Relaxed structures: amorphous Ge30Nb26Ta24Hf20 oxide

A learned potential made each cell by melting and quenching, and DFT then relaxed it at 0 K.

A cell of the glass, with its volume free (Ge9Hf6Nb8O70Ta8), relaxed in r2SCAN+rVV10:
101
Lattice="11.1666 0 0 0 11.1666 0 0 0 11.1666" pbc="T T T"
O 8.34 8.312 0.233
O 2.093 10.905 0.226
Ta 3.969 10.972 0.186
O 0.017 1.432 0.35
Ge 6.125 5.161 0.319
O 1.894 6.325 0.473
Ge 6.446 2.152 0.739
O 8.117 2.5 0.858
O 4.352 4.976 0.861
O 8.78 0.032 0.992
O 5.36 9.85 1.063
Nb 9.752 1.795 1.518
Ge 11.122 5.046 1.551
Ta 3.125 5.88 1.843
O 10.267 3.562 1.966
O 6.696 5.067 1.983
O 3.836 7.586 2.066
O 1.553 4.551 2.245
O 5.696 2.049 2.255
O 10.916 6.573 2.297
O 6.475 7.962 2.502
O 3.803 11.013 2.507
Nb 4.963 9.069 2.691
Ge 7.023 6.4 3.068
O 9.844 1.132 3.243
O 1.207 0.259 3.394
O 8.622 6.444 3.562
O 3.055 2.539 3.704
O 3.441 5.315 3.721
Hf 4.859 1.815 4.015
Ge 2.719 10.757 3.974
O 3.332 9.071 4.091
O 5.843 10.031 4.134
Hf 10.438 6.94 4.218
Hf 1.83 3.947 4.252
Ge 0.005 1.041 4.417
O 5.83 6.186 4.356
O 10.396 8.877 4.6
O 11.1 5.005 4.697
O 1.36 7.214 4.668
O 0.354 2.666 4.862
O 5.181 3.489 5.132
O 8.19 3.978 5.125
O 3.817 0.473 5.173
O 8.345 10.662 5.166
O 6.556 1.551 5.291
Nb 4.546 5.397 5.441
Ge 6.929 9.727 5.457
O 7.409 8.069 5.703
O 1.88 10.259 5.705
Ta 2.364 8.238 5.797
Ge 9.807 9.951 5.798
O 10.748 0.277 5.91
O 2.753 4.445 6.023
Nb 9.922 4.36 6.068
O 9.459 6.258 6.07
O 3.763 6.953 6.13
Nb 6.926 3.084 6.189
O 6.089 5.101 6.719
O 8.971 2.396 6.806
Ta 2.948 0.207 7
O 2.21 1.89 7.04
Hf 7.494 6.573 7.008
O 6.362 10.29 7.028
O 1.188 8.236 7.237
O 3.743 9.428 7.182
O 0.041 4.004 7.39
O 9.806 9.446 7.46
O 8.542 4.783 7.753
Hf 2.032 3.802 7.856
O 5.832 7.654 7.914
O 4.54 0.723 8.018
O 6.638 2.52 8.093
Ta 5.317 9.363 8.272
Ta 9.292 1.734 8.544
O 4.01 3.487 8.511
Hf 0.334 9.511 8.545
O 1.862 10.897 8.61
O 10.941 0.914 8.817
O 2.147 5.617 8.77
O 10.556 6.426 8.938
O 8.088 6.918 8.932
Ta 5.076 2.186 9.153
O 8.243 0.433 9.363
Ta 9.218 5.174 9.529
O 1.469 2.887 9.646
O 9.416 3.21 9.647
O 6.855 9.336 9.687
Nb 1.037 6.49 9.93
O 1.227 8.3 9.876
O 4.222 9.874 9.891
Nb 1.347 1.139 10.13
O 10.295 9.868 10.174
O 3.449 1.454 10.335
Ge 7.173 7.659 10.265
Nb 8.591 10.132 10.703
O 5.775 0.934 10.809
O 5.909 3.46 10.762
O 7.892 5.28 10.837
O 5.763 6.756 10.762
O 10.829 5.196 10.969

A cell of the glass, with its volume free (Ge9Hf6Nb9O70Ta7), relaxed in r2SCAN+rVV10:
101
Lattice="11.217 0 0 0 11.217 0 0 0 11.217" pbc="T T T"
O 5.024 9.234 0.045
O 7.42 5.717 0.12
O 3.965 3.13 0.239
O 4.585 5.549 0.288
O 8.949 1.021 0.489
O 10.109 5.303 0.486
Ta 2.877 4.776 0.787
O 1.205 3.532 1.001
O 2.335 10.252 0.959
O 1.565 6.144 1.136
O 7.741 9.897 1.145
O 6.552 3.381 1.244
Ta 11.142 7.277 1.425
Ge 6.138 9.226 1.407
Ge 7.751 6.571 1.624
Nb 10.971 4.225 1.877
O 9.237 7.517 1.901
O 6.339 7.559 1.896
Ta 8.698 11.198 2.135
O 9.587 3.1 2.195
O 10.598 11.058 2.168
O 1.822 1.32 2.413
O 0.633 8.664 2.388
Ta 1.245 10.588 2.41
O 3.316 4.055 2.521
O 5.453 10.321 2.528
O 7.522 1.399 2.71
O 8.096 5.324 2.83
Nb 7.676 3.223 3.033
O 10.899 5.852 2.95
Ta 2.687 2.516 3.497
O 1.006 3.605 3.81
O 2.414 10.414 3.799
O 8.454 10.395 3.841
O 6.056 3.832 3.894
O 4.179 1.392 4.09
O 3.939 8.488 4.175
Hf 4.405 10.468 4.168
Hf 9.339 6.46 4.317
O 7.857 7.784 4.458
O 8.557 2.956 4.627
O 11.155 10.943 4.9
O 4.512 6.09 5.044
O 10.523 7.857 5.009
Ge 7.85 9.382 5.14
O 1.961 6.119 5.242
O 2.005 1.677 5.323
O 3.357 3.663 5.318
Nb 5.159 4.443 5.416
O 8.025 5.292 5.507
O 6.198 9.959 5.489
Ta 1.17 4.528 5.559
O 10.579 5.116 5.56
Nb 3.305 7.619 5.615
Ge 0.468 1.064 5.867
Hf 11.153 9.28 6.133
O 3.905 10.818 6.121
O 10.903 2.577 6.207
O 1.824 8.632 6.205
Hf 3.919 1.598 6.331
Hf 9.212 3.65 6.356
O 5.539 2.79 6.48
O 8.996 9.644 6.508
O 4.544 8.102 6.937
Ge 7.379 5.928 7.034
O 5.838 5.163 7.153
O 7.506 7.585 7.223
O 0.749 0.104 7.334
O 8.077 2.408 7.391
O 1.458 4.3 7.411
Nb 5.248 9.87 7.434
O 5.471 0.704 7.657
O 8.669 5.032 7.903
O 3.099 2.124 8.028
O 10.789 8.762 8.136
Nb 6.494 2.165 8.307
Hf 8.672 8.741 8.425
O 6.797 9.678 8.352
O 1.027 6.708 8.635
O 3.931 9.946 8.753
O 10.019 0.968 9.033
Ge 1.042 5.011 8.963
Ge 0.463 0.439 9.063
O 5.152 3.097 9.406
O 10.649 4.436 9.352
Ge 0.802 8.312 9.443
O 8.887 6.993 9.54
O 7.212 1.034 9.603
O 1.146 10.174 9.73
O 7.453 3.91 9.792
O 1.248 1.772 9.88
Nb 3.105 2.249 9.886
Ta 8.959 5.209 9.946
O 2.328 4.419 10.038
O 8.93 9.9 9.989
Ge 8.759 0.389 10.123
O 2.474 8.199 10.196
O 3.615 0.597 10.438
Nb 3.372 9.795 10.562
O 11.088 7.958 10.918
Nb 5.845 4.139 11.016

A cell of the glass, with its volume free (Ge10Hf7Nb7O69Ta7), relaxed in r2SCAN+rVV10:
100
Lattice="11.0593 0 0 0 11.0593 0 0 0 11.0593" pbc="T T T"
O 3.405 7.043 0.143
O 10.363 3.069 0.173
O 0.565 0.21 0.368
Ge 10.963 9.619 0.398
Ge 5.684 4.419 0.592
Hf 7.855 9.804 0.592
O 1.636 8.795 0.688
O 5.028 8.828 0.769
O 3.937 4.467 1.082
Nb 10.86 1.624 1.347
Ta 10.245 4.787 1.32
O 7.514 7.969 1.333
O 9.076 0.874 1.398
O 6.997 3.562 1.416
O 1.009 5.037 1.406
Hf 7.082 1.585 1.615
Ta 3.377 8.563 1.606
O 9.81 9.418 1.735
O 5.134 1.36 2.026
O 5.991 5.812 2.007
O 1.218 2.288 2.397
O 9.421 6.057 2.394
O 3.386 10.225 2.384
O 7.254 10.569 2.377
O 9.82 3.337 2.565
Hf 7.763 7.002 2.921
O 3.594 7.285 2.949
O 10.764 0.569 3.238
Ge 4.854 6.11 3.313
Hf 8.977 10.655 3.408
Ta 4.268 0.583 3.465
O 7.967 1.637 3.661
O 8.426 8.625 4.022
Ge 8.934 3.053 4.089
O 2.506 0.615 4.224
Ta 0.994 1.708 4.313
O 6.128 6.909 4.269
O 4.161 4.968 4.375
O 5.298 10.436 4.429
O 4.645 2.148 4.564
O 8.361 4.618 4.603
O 1.983 3.264 4.81
O 10.27 2.417 5.077
Ge 3.696 3.46 5.119
O 10.646 7.781 5.092
O 9.235 10.546 5.526
O 4.195 8.07 5.807
O 1.741 6.194 5.851
Ta 9.092 8.496 5.9
Ge 4.775 9.689 5.938
O 0.756 0.909 6.136
O 8.044 6.914 6.202
O 1.615 9.301 6.173
Hf 5.813 6.966 6.384
Ge 0.922 7.712 6.351
O 6.286 4.946 6.543
O 6.444 9.183 6.456
O 8.425 2.86 6.6
Nb 8.208 4.691 6.637
Hf 9.783 1.188 6.846
O 3.73 3.808 6.831
O 3.753 10.806 6.791
Ta 2.596 5.406 7.371
O 10.505 8.129 7.412
Nb 1.917 10.763 7.4
O 4.384 6.086 7.54
O 9.71 4.948 7.765
O 5.82 2.409 7.907
O 1.281 4.159 7.868
O 8.525 9.165 7.858
O 1.806 7.183 8.026
O 10.823 10.768 7.987
O 8.226 0.75 8.076
O 6.236 7.55 8.348
Ge 6.803 9.266 8.292
O 2.143 1.38 8.373
O 10.483 2.448 8.54
Hf 5.37 4.287 8.46
O 7.488 4.598 8.621
O 5.887 10.732 8.558
Ge 1.167 2.708 8.831
Ge 10.101 9.37 8.756
O 1.973 9.692 8.919
Nb 6.768 1.324 9.068
O 3.958 8.279 9.218
O 3.366 4.855 9.31
Nb 9.187 3.936 9.404
Ta 2.075 7.892 9.812
O 8.132 2.543 9.94
O 0.051 8.467 10.006
O 6.878 8.908 10.111
O 1.299 6.181 10.244
O 5.533 3.26 10.252
Nb 5.327 7.628 10.262
O 9.42 10.06 10.315
O 5.779 5.782 10.377
O 1.695 3.157 10.468
O 9.392 5.3 10.725
O 6.854 0.5 10.965
Nb 2.434 4.826 11.018

A cell of the glass, with its volume free (Ge9Hf6Nb8O70Ta8), relaxed in r2SCAN+rVV10:
101
Lattice="11.5521 0 0 0 11.5521 0 0 0 11.5521" pbc="T T T"
Ta 0.081 9.707 0.004
O 4.637 2.814 0.094
Ge 5.234 4.41 0.559
Ta 3.748 9.678 0.6
O 6.594 9.723 0.611
O 1.951 9.743 0.785
O 3.988 0.054 0.93
O 1.902 3.285 0.869
O 6.866 4.258 1.042
O 0.356 5.723 1.234
Ge 6.968 11.41 1.407
Ta 8.632 3.533 1.527
Ta 2.222 5.001 1.482
O 9.197 5.368 1.575
O 11.286 10.654 1.678
O 4.121 4.926 1.793
O 7.6 1.566 1.926
O 8.535 10.729 2.036
O 10.415 3.022 2.055
O 4.24 9.189 2.373
Ge 10.655 5.751 2.477
O 5.896 11.3 2.78
O 10.509 7.418 3.031
Nb 10.079 10.997 3.047
O 2.082 5.752 3.292
O 3.285 0.49 3.538
O 8.224 3.403 3.485
O 10.357 1.119 3.615
Ge 7.335 1.915 3.645
O 1.303 2.617 3.611
Nb 4.377 10.528 3.731
Ge 11.053 2.929 3.783
O 11.038 4.77 3.863
O 5.67 2.278 4.052
O 10.323 9.729 4.436
Ge 2.145 1.388 4.52
O 7.878 0.608 4.698
Ge 10.666 8.006 4.67
O 4.251 4.595 4.878
O 3.108 9.608 4.868
O 0.994 0.135 5.002
Nb 2.614 5.498 5.078
O 5.568 10.352 5.197
O 0.714 7.791 5.348
O 10.885 2.778 5.556
Nb 5.053 3.077 5.657
O 3.226 2.035 5.796
O 9.568 7.332 5.822
Ge 6.727 11.458 5.857
O 1.617 4.409 6.102
O 3.17 6.909 6.106
Hf 2.222 8.659 6.276
O 6.7 3.492 6.46
Ge 0.395 0.039 6.649
O 5.826 1.177 6.634
O 7.673 10.479 6.911
O 10.25 11.429 6.958
Hf 0.094 3.506 7.208
O 10.791 5.32 7.338
O 1.116 10.096 7.283
O 1.027 1.471 7.43
O 4.495 3.301 7.566
Ta 9.734 6.801 7.682
O 3.236 11.5 7.762
O 8.017 6.286 7.992
O 9.948 8.799 8.024
Hf 3.048 1.978 8.075
Nb 9.1 10.419 8.131
Ta 6.458 2.478 8.195
O 2.971 8.632 8.365
O 5.035 6.671 8.513
O 10.326 2.82 8.601
O 7.964 1.473 8.651
O 1.728 3.397 8.727
Nb 2.57 10.343 8.985
O 5.079 1.485 9.144
O 1.576 6.49 9.137
O 6.798 3.945 9.281
Hf 6.586 5.93 9.374
O 7.683 9.63 9.434
O 10.352 6.745 9.582
O 9.674 11.374 9.681
Hf 3.52 6.774 9.772
Ta 9.601 1.755 9.895
O 0.877 10.404 9.992
O 2.705 1.413 10.098
O 3.944 10.586 10.27
O 0.023 4.389 10.548
Nb 0.335 6.202 10.495
Hf 1.18 2.732 10.625
O 5.002 5.47 10.725
O 11.264 1.479 10.825
O 7.418 7.123 10.788
Nb 4.605 1.075 11.022
O 3.991 8.147 11.078
Ta 7.896 8.887 11.069
O 8.824 2.726 11.309
O 6.41 0.6 11.407
O 2.429 5.866 11.385
O 9.714 9.255 11.433
O 0.42 7.927 11.477

A cell of the glass, with its volume free (Ge9Hf6Nb8O70Ta8), relaxed in r2SCAN+rVV10:
101
Lattice="11.3064 0 0 0 11.3064 0 0 0 11.3064" pbc="T T T"
O 8.029 3.585 0.172
Ge 7.416 8.136 0.304
O 1.467 1.927 0.454
O 4.17 2.215 0.52
Ta 0.826 0.061 0.639
O 10.77 3.956 0.712
O 3.06 7.749 0.795
Ge 10.401 8.195 0.935
O 0.114 9.61 0.855
O 5.272 4.827 0.964
Nb 7.086 4.961 0.995
Nb 3.594 5.974 1.034
O 2.625 10.833 0.963
O 2.145 4.792 1.082
O 8.78 8.852 1.091
O 5.966 8.213 1.225
Hf 4.32 9.288 1.279
Ge 3.812 0.872 1.537
O 5.137 11.114 1.685
O 10.914 0.82 2.016
O 10.688 7.152 2.277
O 7.564 5.229 2.728
O 4.165 6.33 2.8
O 2.747 1.236 2.872
O 8.48 11.147 3.17
O 9.02 2.979 3.278
O 4.015 9.129 3.3
O 1.726 7.532 3.421
Ta 9.807 1.237 3.501
Ta 0.116 6.644 3.979
O 5.005 1.223 4.092
Nb 3.455 7.563 4.155
Nb 8.271 4.353 4.427
O 1.076 5.103 4.395
O 9.647 5.806 4.38
Nb 3.138 0.836 4.691
O 6.547 3.459 4.739
O 10.25 11.011 4.823
O 11.033 1.988 4.867
O 8.591 8.568 4.858
Nb 8.385 10.369 4.955
O 1.509 11.24 5.028
O 8.2 1.296 5.129
Ta 6.383 1.659 5.261
O 3.724 5.745 5.26
O 6.46 10.671 5.289
O 2.863 2.494 5.418
O 5.246 7.965 5.449
O 7.289 5.991 5.599
O 11.154 7.645 5.566
O 2.64 8.274 5.738
Hf 2.219 4.292 5.846
O 3.928 10.846 5.89
O 9.072 3.83 6.013
Ge 5.171 9.639 5.965
Hf 8.981 6.937 6.064
Ta 0.124 0.648 6.182
Hf 5.273 6.036 6.499
O 5.85 1.939 7.042
O 0.701 3.906 7.015
O 11.169 10.132 7.022
O 8.618 10.656 6.95
Hf 1.288 8.57 7.101
O 1.522 1.025 7.47
O 3.503 4.472 7.454
O 10.17 5.857 7.452
O 10.177 1.504 7.574
O 8.575 8.107 7.605
Hf 10.186 3.716 7.707
O 6.26 4.755 7.659
O 5.514 9.518 7.681
Ge 9.665 9.451 7.901
O 1.512 6.728 8.01
O 4.238 6.863 7.988
Ge 6.463 3.155 8.199
O 2.381 9.74 8.282
O 8.163 2.765 8.42
O 10.978 8.257 8.513
Ge 2.116 0.061 8.793
Ta 3.009 5.669 8.833
Nb 8.858 0.848 8.926
Ta 10.987 6.426 9.166
O 6.984 0.385 9.272
O 3.637 0.812 9.338
Nb 5.977 10.09 9.363
O 9.526 10.451 9.368
O 9.642 4.845 9.519
O 11.265 3.076 9.645
O 5.589 2.942 9.688
O 2.765 3.575 9.819
O 1.162 5.464 9.964
O 7.223 8.884 10.026
O 0.868 0.015 10.063
Ge 4.01 2.367 10.085
O 3.96 5.914 10.412
O 9.394 1.628 10.51
O 4.673 9.85 10.573
Ge 9.658 3.453 10.731
O 10.444 7.182 10.816
Ta 1.144 3.661 11.109
O 7.659 6.432 11.3

A cell of the glass, with its volume free (Ge10Hf6Nb9O72Ta7), relaxed in r2SCAN+rVV10:
104
Lattice="11.3051 0 0 0 11.3051 0 0 0 11.3051" pbc="T T T"
O 1.13 1.03 0.02
O 10.991 5.963 0.123
Ge 6.921 5.215 0.2
O 8.089 6.476 0.225
Nb 2.235 10.809 0.153
O 5.078 2.73 0.429
O 0.02 3.4 0.374
O 10.315 11.138 0.416
Ge 10.835 1.635 0.643
O 10.903 8.412 0.796
O 3.602 9.083 0.785
Ge 7.677 8.016 0.997
O 5.941 8.088 1.109
O 1.621 5.003 1.411
O 3.874 6.676 1.682
O 9.153 4.398 1.786
O 6.502 4.674 1.823
Ta 10.937 4.979 1.802
O 8.13 11.073 1.815
O 2.397 11.102 2.039
Ta 5.347 3.004 2.21
O 10.231 1.621 2.342
Ge 2.924 5.436 2.441
O 8.633 8.268 2.44
O 7.224 2.256 2.476
Ge 10.43 8.278 2.507
Ta 4.359 8.585 2.493
O 3.809 3.972 2.661
O 10.921 6.595 2.789
O 0.09 9.713 3.002
Nb 8.387 0.853 3.213
O 4.658 1.465 3.209
O 0.222 3.869 3.351
Hf 7.989 4.115 3.362
O 2.735 8.826 3.424
O 5.148 10.039 3.379
Ta 1.715 10.516 3.69
O 5.329 7.364 3.787
O 1.027 1.053 4.048
O 2.358 5.967 4.014
O 6.031 3.871 4.099
Ta 11.027 2.396 4.349
O 9.077 2.664 4.276
O 8.567 5.728 4.279
O 6.949 0.343 4.421
O 10.068 8.32 4.521
O 9.704 0.114 4.569
Nb 5.037 0.317 4.569
O 3.189 10.894 5.059
Ge 9.092 7.017 5.303
Ge 10.314 9.942 5.273
O 0.75 10.092 5.481
Ge 2.845 5.649 5.642
Ta 5.834 7.399 5.551
O 7.641 7.924 5.637
O 3.649 4.037 5.898
Nb 5.724 3.844 6.005
O 5.094 1.526 6.099
O 0.023 3.153 6.052
O 7.228 2.77 6.201
O 6.236 5.646 6.172
O 3.901 6.908 6.206
O 9.961 6.331 6.611
O 5.317 8.846 6.643
O 2.025 1.434 6.734
O 1.539 5.189 6.693
O 9.59 9.642 6.82
Hf 2.048 10.754 7.005
Nb 2.127 3.166 7.253
O 2.152 8.665 7.298
Nb 6.487 1.634 7.698
Hf 10.96 5.033 7.694
Nb 3.859 8.419 7.878
O 5.748 3.655 7.96
O 6.38 11.067 7.96
O 3.73 10.479 8.09
O 0.47 10.939 8.18
O 3.431 3.027 8.431
Ge 10.342 9.992 8.369
O 8.092 1.965 8.576
O 0.928 3.617 8.713
O 9.606 4.27 8.944
O 3.806 6.883 8.923
O 0.468 6.141 9.119
O 5.337 1.61 9.249
O 10.578 8.486 9.204
O 9.095 10.868 9.215
Nb 5.282 10.876 9.57
O 4.891 8.951 9.724
Ge 8.708 3.075 9.775
Hf 4.81 3.595 9.874
O 7.235 3.834 10.44
Hf 1.256 4.73 10.522
O 1.471 9.411 10.488
O 3.722 0.146 10.62
O 3.134 4.316 10.555
Ta 0.375 7.702 10.55
O 5.415 5.624 10.683
O 6.631 11.183 10.784
O 2.113 6.892 10.907
Hf 4.116 7.321 10.909
O 9.253 1.896 10.966
Nb 8.625 10.915 11.03
O 8.321 9.09 11.091
